Relaxed surfaces of AgAlSe2 (I-42d)

Miller indices refer to the conventional cell with roughly a = 6.0 Å, c = 10.8 Å. A slab's termination, or an adsorbate's site, needn't be the most stable one. Unless it was free, the lattice is the bulk crystal's, which may come from another functional.

A (101) slab (6 Ag, 6 Al and 12 Se atoms), relaxed in r2SCAN+rVV10 with the first 10 atoms held:
24
Lattice="5.9761 0 0 -2.988 6.2031 0 0 0 29.2672" pbc="T T F"
Se 1.494 5.339 11.593
Ag 2.988 3.324 12.437
Se 1.278 1.414 13.092
Ag 0 5.706 13.746
Se -1.494 3.692 14.59
Al 0 1.885 15.056
Se 1.71 6.178 15.71
Al 2.988 4.267 16.365
Se 1.494 2.461 16.83
Ag 2.988 0.446 17.674
Se 0.887 4.197 7.574
Ag 2.804 5.631 8.124
Ag 2.683 2.889 8.911
Se 1.638 0.477 9.422
Al 0.089 4.736 9.716
Se -1.242 2.871 10.486
Al 0.008 0.927 11.131
Se -1.723 4.735 18.324
Ag 0.19 3.031 19.069
Se 4.606 0.936 19.722
Al 3.007 5.213 20.325
Al 2.618 1.319 20.89
Se 1.667 3.436 21.188
Se -1.429 5.814 21.996

A (211) slab (8 Ag, 8 Al and 16 Se atoms), relaxed in r2SCAN+rVV10 with the first 13 atoms held:
32
Lattice="6.8853 0 0 -0.8951 10.8643 0 0 0 24.5507" pbc="T T F"
Se 0.084 10.863 10.307
Ag 1.698 6.147 10.444
Se 6.12 7.086 10.675
Al 0.849 2.252 11.093
Se 5.459 2.968 11.23
Al 5.99 9.221 11.742
Se 3.714 9.819 12.16
Ag 5.141 5.325 12.391
Se 2.678 6.145 12.903
Ag 4.292 1.43 13.039
Se 1.828 2.369 13.27
Al 2.548 8.399 13.688
Se 0.272 9.116 13.825
Se 4.005 1.089 7.647
Se 4.895 4.871 7.631
Ag 0.384 4.646 8.288
Se 2.513 7.787 8.529
Ag 6.069 0.327 8.673
Al 4.357 2.935 9.013
Al 4.38 6.656 9.099
Ag 2.68 10.187 9.642
Se 2.142 3.637 9.711
Al 1.766 4.489 14.379
Se 6.353 5.09 14.82
Ag 5.496 7.55 15.055
Ag 1.37 0.582 15.253
Se 5.552 1.236 15.431
Al 4.82 3.448 15.525
Se 3.264 8.409 15.959
Se 2.904 4.314 16.415
Al 2.904 10.727 16.366
Se 2.13 0.524 17.68

A (100) slab (8 Ag, 8 Al and 16 Se atoms), relaxed in r2SCAN+rVV10 with the first 12 atoms held:
32
Lattice="5.9761 0 0 0 10.8721 0 0 0 26.3522" pbc="T T F"
Se 4.482 1.359 11.466
Se 1.278 4.077 11.682
Se 1.71 9.513 11.682
Se 4.482 6.795 11.898
Ag 0 0 13.176
Ag 2.988 2.718 13.176
Al 0 5.436 13.176
Al 2.988 8.154 13.176
Se 1.494 6.795 14.454
Se 4.698 4.077 14.67
Se 4.266 9.513 14.67
Se 1.494 1.359 14.886
Se 1.249 6.766 8.349
Ag 2.867 2.873 8.504
Se 3.901 9.751 8.518
Se 4.83 4.318 8.577
Se 1.087 1.206 8.899
Ag 5.09 7.647 9.504
Al 2.321 8.349 9.518
Ag 2.915 5.55 10.005
Al 5.816 2.88 10.126
Al 2.879 0.279 10.156
Al 5.867 2.439 16.196
Al 2.828 10.71 16.226
Ag 5.903 8.04 16.348
Al 5.309 5.241 16.835
Ag 2.102 5.943 16.849
Se 4.075 1.512 17.454
Se 0.913 3.839 17.835
Se 1.842 9.272 17.775
Ag 5.855 10.717 17.848
Se 4.237 6.824 18.003

A (101) slab (8 Ag, 8 Al and 16 Se atoms), relaxed in r2SCAN+rVV10 with the first 11 atoms held:
32
Lattice="5.9761 0 0 -2.988 6.2031 0 0 0 34.5043" pbc="T T F"
Ag 0 5.706 13.746
Se -1.494 3.692 14.59
Al 0 1.885 15.056
Se 1.71 6.178 15.71
Al 2.988 4.267 16.365
Se 1.494 2.461 16.83
Ag 2.988 0.446 17.674
Se -1.71 4.738 18.329
Ag 0 2.828 18.983
Se 4.482 0.813 19.827
Al 2.988 5.21 20.293
Se 0.905 4.18 7.561
Ag 2.815 5.612 8.138
Ag 2.685 2.866 8.91
Se 1.655 0.45 9.433
Al 0.111 4.713 9.705
Se -1.218 2.838 10.457
Al 0.025 0.902 11.144
Se 1.504 5.313 11.591
Ag 3.034 3.309 12.397
Se 1.288 1.427 13.101
Se 1.683 3.316 20.969
Al 2.987 1.407 21.585
Se -1.457 5.772 22.052
Ag 0.052 3.789 23.073
Se 4.257 1.876 23.549
Ag 0.242 0.224 24.259
Se 1.699 4.32 25.026
Al 3.041 2.343 25.57
Al -0.347 4.658 26.109
Se 1.685 0.571 26.416
Se -1.374 2.934 27.222
